Crystal record: TlFeB2O6 (R-3)

TlFeB2O6 was modelled from InFeB2O6 (R-3; itself a constructed crystal) by replacing In by Tl.

How was it computed?
Our DFT code relaxed the cell in HSE06, with our DFT code's soft PAW datasets, plane waves to 420 eV, Gaussian smearing of 0.02 eV, and energies, forces and stresses corrected to twice the k-points along each axis by r2SCAN's change. A copy was also relaxed with r2SCAN (our DFT code).

Computing times, on virtual CPUs of a shared AMD EPYC server
Method | k-points | One run
HSE06 (our DFT code) | 5×5×5 | 58 s on 2 CPUs
r2SCAN (our DFT code) | 7×7×7 | 84 s on 1 CPU
r2SCAN (our DFT code, second run) | 7×7×7 | 50 s on 1 CPU
mTASK (VASP) | 7×7×7 | not given
DSH (our DFT code) | 4×4×4 | 59 s on 2 CPUs
PBEsol+DMFT (w2dynamics) | 8×8×8 | not given
One run is the wall time to compute the 10-atom cell from scratch, at fixed geometry with those k-points, plus any analysis of its bands, orbitals and charges, which differs between methods. One run of DSH (our DFT code) leaves out the run for its permittivity. Semilocal runs correct the energies, forces and stresses of HSE06 (our DFT code) for a coarse k-mesh, and a single run's time leaves them out. DMFT's k-points and times are for primitive cells, which can have fewer atoms, and one run covers its bands and all the iterations of its loop.

Spin-orbit coupling is left out of the properties listed below, though the crystal holds Tl. Bulk TlFeB2O6 was computed with parallel spins. At its relaxed geometry under PBEsol, the lower of two antiparallel starts ends about 60 meV per magnetic atom lower, so the moment, gap and stability given are not the ground state's.

What does the calculation predict?
Band gap (eV): HSE06 gives 3.02, r2SCAN gives 1.35
Formation energy (eV/atom): HSE06 gives −1.852, r2SCAN gives −1.911
Spin moment per atom (μB): HSE06 gives 0.50, r2SCAN gives 0.50
Volume per atom (Å³): HSE06 gives 10.13, r2SCAN gives 10.19

The hybrid DSH in our DFT code disagrees on the band gap, giving 4.29 eV. PBEsol+SOC in the program VASP disagrees on the band gap, giving 0.40 eV. Dynamical mean-field theory (PBEsol+DMFT in w2dynamics; U = 7.2 eV and J = 0.82 eV on Fe d; a static U of 8 eV on O p) describes the paramagnet at 600 K. Such results depend on U and J, and a gap is typically 0.6 eV off. The paramagnet is an insulator, whose states are 42% Fe d just below the gap and 5% just above. It has a gap of about 2.9 eV and unscreened d moments of up to 4.7 μB.

What is known of its stability?
At 0 K, HSE06 finds no imaginary vibration at the zone centre.

Where are the atoms?
The crystal is trigonal (R-3). Its primitive cell in fractional coordinates:
a, b, c = 5.806, 5.806, 5.806 Å; α, β, γ = 48.69°, 48.69°, 48.69°
B 0.7437 0.7437 0.7437
B 0.2563 0.2563 0.2563
O 0.5546 0.9829 0.2282
O 0.4454 0.0171 0.7718
O 0.9829 0.2282 0.5546
O 0.0171 0.7718 0.4454
O 0.2282 0.5546 0.9829
O 0.7718 0.4454 0.0171
Fe 0 0 0
Tl 0.5 0.5 0.5